Relaxed point defects in FeB2O4 (P21/c)

Each is one defect in a periodic cell, named by the atoms that it adds and removes. Nearby atoms may have rearranged, and its site needn't be the most stable one. Unless it was free, the lattice is the bulk crystal's, which may come from another functional.

One O vacancy (B32Fe16O63), relaxed in r2SCAN:
111
Lattice="7.16 -7.4733 0.034 0 -14.9466 0 -6.4489 0 -8.5728" pbc="T T T"
O -1.206 -7.892 -8.364
O -1.299 -18.163 -8.307
O -1.083 -15.386 -8.294
O -1.236 -10.662 -8.333
O -1.454 -13.049 -8.036
O -1.719 -5.601 -7.99
O 0.557 -21.216 -7.941
Fe -2.708 -16.6 -7.656
Fe -2.708 -9.157 -7.659
B -0.817 -6.695 -7.595
B -5.252 -14.224 -7.534
B -0.618 -14.202 -7.548
B -5.461 -6.771 -7.505
Fe 0.461 -17.009 -7.382
B -1.59 -11.748 -7.357
Fe 0.434 -9.418 -7.355
B -4.332 -11.716 -7.341
B -1.714 -4.292 -7.335
B -4.452 -4.22 -7.333
O -4.718 -13.065 -6.802
O -2.955 -11.502 -6.846
O -4.897 -5.587 -6.814
O -3.074 -4.016 -6.824
O 1.964 -18.18 -6.685
O 1.892 -10.675 -6.659
O 1.803 -15.424 -6.635
O 1.816 -7.892 -6.601
O -0.686 -11.599 -6.218
O -0.835 -6.961 -6.151
O -0.771 -4.172 -6.212
O -0.806 -14.43 -6.111
O -1.413 -16.803 -6.033
O -3.06 -15.104 -6.016
O -1.4 -9.317 -6.045
O -3.083 -7.618 -6.019
B 2.729 -15.476 -5.489
B -1.712 -15.426 -5.501
Fe 0.597 -13.149 -5.507
B 2.753 -7.996 -5.472
B -1.719 -7.932 -5.516
Fe 0.64 -5.714 -5.448
B -0.838 -17.967 -5.324
B -0.824 -10.469 -5.308
B 1.909 -17.918 -5.235
Fe -3.37 -12.916 -5.18
B 1.889 -10.414 -5.22
Fe -3.402 -5.455 -5.195
O 0.529 -17.482 -4.934
O 2.789 -16.794 -4.858
O 0.518 -9.974 -4.874
O 2.794 -9.316 -4.847
O 2.296 -19.094 -4.453
O 2.305 -14.427 -4.494
O 2.27 -11.618 -4.459
O 2.337 -6.947 -4.484
O -1.608 -15.454 -4.058
O -1.57 -10.791 -4.085
O -1.614 -7.979 -4.069
O -1.544 -3.319 -4.063
O -2.064 -13.082 -3.676
O -2.059 -5.612 -3.68
O 0.207 -4.936 -3.67
O 0.192 -12.412 -3.593
Fe 4.073 -16.988 -3.353
B -1.17 -11.973 -3.286
Fe 4.105 -9.494 -3.346
B -1.141 -4.524 -3.298
B 1.545 -11.926 -3.211
B 1.537 -4.472 -3.202
Fe 0.096 -16.724 -3.118
B -2.03 -14.4 -3.055
Fe 0.071 -9.229 -3.071
B -2.034 -6.936 -3.073
B 2.423 -14.457 -3.036
B 2.43 -6.977 -3.031
O 3.783 -14.753 -2.536
O 2.116 -13.085 -2.491
O 3.79 -7.297 -2.521
O 2.111 -5.621 -2.504
O 1.552 -15.445 -2.407
O 1.551 -7.975 -2.429
O 1.459 -18.24 -2.348
O 1.481 -10.773 -2.323
O -1.084 -14.515 -1.941
O -1.109 -7.073 -1.925
O -1.201 -11.685 -1.848
O 5.47 -9.358 -1.757
O -1.154 -4.259 -1.837
O 3.698 -18.572 -1.656
O 5.306 -16.827 -1.718
O 3.762 -11.002 -1.703
B 2.354 -18.158 -1.198
B 5.042 -18.218 -1.187
Fe 0.281 -12.956 -1.203
B 2.415 -10.651 -1.202
B 5.122 -10.717 -1.209
B 1.55 -15.716 -0.968
B 5.962 -15.71 -1.025
B 1.477 -8.251 -1.002
B 5.998 -8.186 -1.023
Fe 3.481 -13.236 -0.879
Fe 3.35 -5.759 -0.87
Fe 0.085 -5.585 -0.891
O 0.146 -8.801 -0.743
O 2.436 -16.833 -0.58
O 2.43 -9.31 -0.575
O 0.183 -1.185 -0.61
O 1.966 -14.531 -0.181
O 2.016 -11.722 -0.212
O 1.674 -6.99 -0.238
O 1.862 -4.245 -0.2
